Relaxed structures from a DFT study of Sn on Au's site in Au (Fm-3m)

They can include metastable forms and reference structures, such as a clean host or a free molecule. Learned potentials proposed many of the starting structures, and made any amorphous part.

A periodic cell (Au215Sn), relaxed in r2SCAN:
216
Lattice="0 12.3734 12.3734 12.3734 0 12.3734 12.3734 12.3734 0" pbc="T T T"
Sn 0 0 0
Au 2.082 2.082 0
Au 4.135 4.135 0
Au 6.187 6.187 0
Au 8.239 8.239 0
Au 10.291 10.291 0
Au 2.082 0 2.082
Au 0 2.082 2.082
Au 4.133 2.067 2.067
Au 2.067 4.133 2.067
Au 6.19 4.126 2.064
Au 4.126 6.19 2.064
Au 8.247 6.184 2.064
Au 6.184 8.247 2.064
Au 10.306 8.24 2.067
Au 8.24 10.306 2.067
Au 12.373 10.291 2.082
Au 10.291 12.373 2.082
Au 4.135 0 4.135
Au 2.067 2.067 4.133
Au 6.19 2.064 4.126
Au 0 4.135 4.135
Au 4.128 4.128 4.128
Au 8.249 4.124 4.124
Au 2.064 6.19 4.126
Au 6.187 6.187 4.126
Au 10.309 6.184 4.126
Au 4.124 8.249 4.124
Au 8.246 8.246 4.128
Au 12.373 8.239 4.135
Au 6.184 10.309 4.126
Au 10.306 10.306 4.133
Au 14.441 10.306 4.133
Au 8.239 12.373 4.135
Au 12.373 12.373 4.137
Au 10.306 14.441 4.133
Au 6.187 0 6.187
Au 4.126 2.064 6.19
Au 8.247 2.064 6.184
Au 2.064 4.126 6.19
Au 6.187 4.126 6.187
Au 10.309 4.126 6.184
Au 0 6.187 6.187
Au 4.126 6.187 6.187
Au 8.248 6.187 6.187
Au 12.373 6.187 6.187
Au 2.064 8.247 6.184
Au 6.187 8.248 6.187
Au 10.309 8.247 6.19
Au 14.438 8.247 6.19
Au 4.126 10.309 6.184
Au 8.247 10.309 6.19
Au 12.373 10.309 6.19
Au 16.5 10.309 6.19
Au 6.187 12.373 6.187
Au 10.309 12.373 6.19
Au 14.438 12.373 6.19
Au 8.247 14.438 6.19
Au 12.373 14.438 6.19
Au 10.309 16.5 6.19
Au 8.239 0 8.239
Au 6.184 2.064 8.247
Au 10.306 2.067 8.24
Au 4.124 4.124 8.249
Au 8.246 4.128 8.246
Au 12.373 4.135 8.239
Au 2.064 6.184 8.247
Au 6.187 6.187 8.248
Au 10.309 6.19 8.247
Au 14.438 6.19 8.247
Au 0 8.239 8.239
Au 4.128 8.246 8.246
Au 8.249 8.249 8.249
Au 12.373 8.25 8.25
Au 16.498 8.249 8.249
Au 2.067 10.306 8.24
Au 6.19 10.309 8.247
Au 18.557 10.309 8.247
Au 4.135 12.373 8.239
Au 8.25 12.373 8.25
Au 12.373 12.373 8.249
Au 16.497 12.373 8.25
Au 6.19 14.438 8.247
Au 8.249 16.498 8.249
Au 12.373 16.497 8.25
Au 10.309 18.557 8.247
Au 10.312 10.312 8.251
Au 14.435 10.312 8.251
Au 10.312 14.435 8.251
Au 14.435 14.435 8.251
Au 10.291 0 10.291
Au 8.24 2.067 10.306
Au 12.373 2.082 10.291
Au 6.184 4.126 10.309
Au 10.306 4.133 10.306
Au 14.441 4.133 10.306
Au 4.126 6.184 10.309
Au 8.247 6.19 10.309
Au 12.373 6.19 10.309
Au 16.5 6.19 10.309
Au 2.067 8.24 10.306
Au 6.19 8.247 10.309
Au 18.557 8.247 10.309
Au 10.312 8.251 10.312
Au 14.435 8.251 10.312
Au 0 10.291 10.291
Au 4.133 10.306 10.306
Au 8.251 10.312 10.312
Au 12.373 10.312 10.312
Au 16.496 10.312 10.312
Au 20.614 10.306 10.306
Au 2.082 12.373 10.291
Au 6.19 12.373 10.309
Au 10.312 12.373 10.312
Au 14.435 12.373 10.312
Au 18.556 12.373 10.309
Au 4.133 14.441 10.306
Au 8.251 14.435 10.312
Au 12.373 14.435 10.312
Au 16.496 14.435 10.312
Au 6.19 16.5 10.309
Au 10.312 16.496 10.312
Au 14.435 16.496 10.312
Au 8.247 18.557 10.309
Au 12.373 18.556 10.309
Au 10.306 20.614 10.306
Au 10.291 2.082 12.373
Au 8.239 4.135 12.373
Au 12.373 4.137 12.373
Au 6.187 6.187 12.373
Au 10.309 6.19 12.373
Au 14.438 6.19 12.373
Au 4.135 8.239 12.373
Au 8.25 8.25 12.373
Au 12.373 8.249 12.373
Au 16.497 8.25 12.373
Au 2.082 10.291 12.373
Au 6.19 10.309 12.373
Au 10.312 10.312 12.373
Au 14.435 10.312 12.373
Au 18.556 10.309 12.373
Au 4.137 12.373 12.373
Au 8.249 12.373 12.373
Au 12.373 12.373 12.373
Au 16.497 12.373 12.373
Au 20.61 12.373 12.373
Au 6.19 14.438 12.373
Au 10.312 14.435 12.373
Au 14.435 14.435 12.373
Au 18.556 14.438 12.373
Au 8.25 16.497 12.373
Au 12.373 16.497 12.373
Au 16.497 16.497 12.373
Au 10.309 18.556 12.373
Au 14.438 18.556 12.373
Au 12.373 20.61 12.373
Au 10.306 4.133 14.441
Au 8.247 6.19 14.438
Au 12.373 6.19 14.438
Au 6.19 8.247 14.438
Au 10.312 8.251 14.435
Au 14.435 8.251 14.435
Au 4.133 10.306 14.441
Au 8.251 10.312 14.435
Au 12.373 10.312 14.435
Au 16.496 10.312 14.435
Au 6.19 12.373 14.438
Au 10.312 12.373 14.435
Au 14.435 12.373 14.435
Au 18.556 12.373 14.438
Au 8.251 14.435 14.435
Au 12.373 14.435 14.435
Au 16.496 14.435 14.435
Au 20.614 14.441 14.441
Au 10.312 16.496 14.435
Au 14.435 16.496 14.435
Au 18.557 16.5 14.438
Au 12.373 18.556 14.438
Au 16.5 18.557 14.438
Au 14.441 20.614 14.441
Au 10.309 6.19 16.5
Au 8.249 8.249 16.498
Au 12.373 8.25 16.497
Au 6.19 10.309 16.5
Au 10.312 10.312 16.496
Au 14.435 10.312 16.496
Au 8.25 12.373 16.497
Au 12.373 12.373 16.497
Au 16.497 12.373 16.497
Au 10.312 14.435 16.496
Au 14.435 14.435 16.496
Au 18.557 14.438 16.5
Au 12.373 16.497 16.497
Au 16.498 16.498 16.498
Au 20.619 16.501 16.501
Au 14.438 18.557 16.5
Au 18.56 18.56 16.499
Au 16.501 20.619 16.501
Au 10.309 8.247 18.557
Au 8.247 10.309 18.557
Au 12.373 10.309 18.556
Au 10.309 12.373 18.556
Au 14.438 12.373 18.556
Au 12.373 14.438 18.556
Au 16.5 14.438 18.557
Au 14.438 16.5 18.557
Au 18.56 16.499 18.56
Au 16.499 18.56 18.56
Au 20.621 18.56 18.56
Au 18.56 20.621 18.56
Au 10.306 10.306 20.614
Au 12.373 12.373 20.61
Au 14.441 14.441 20.614
Au 16.501 16.501 20.619
Au 18.56 18.56 20.621
Au 20.619 20.619 20.619
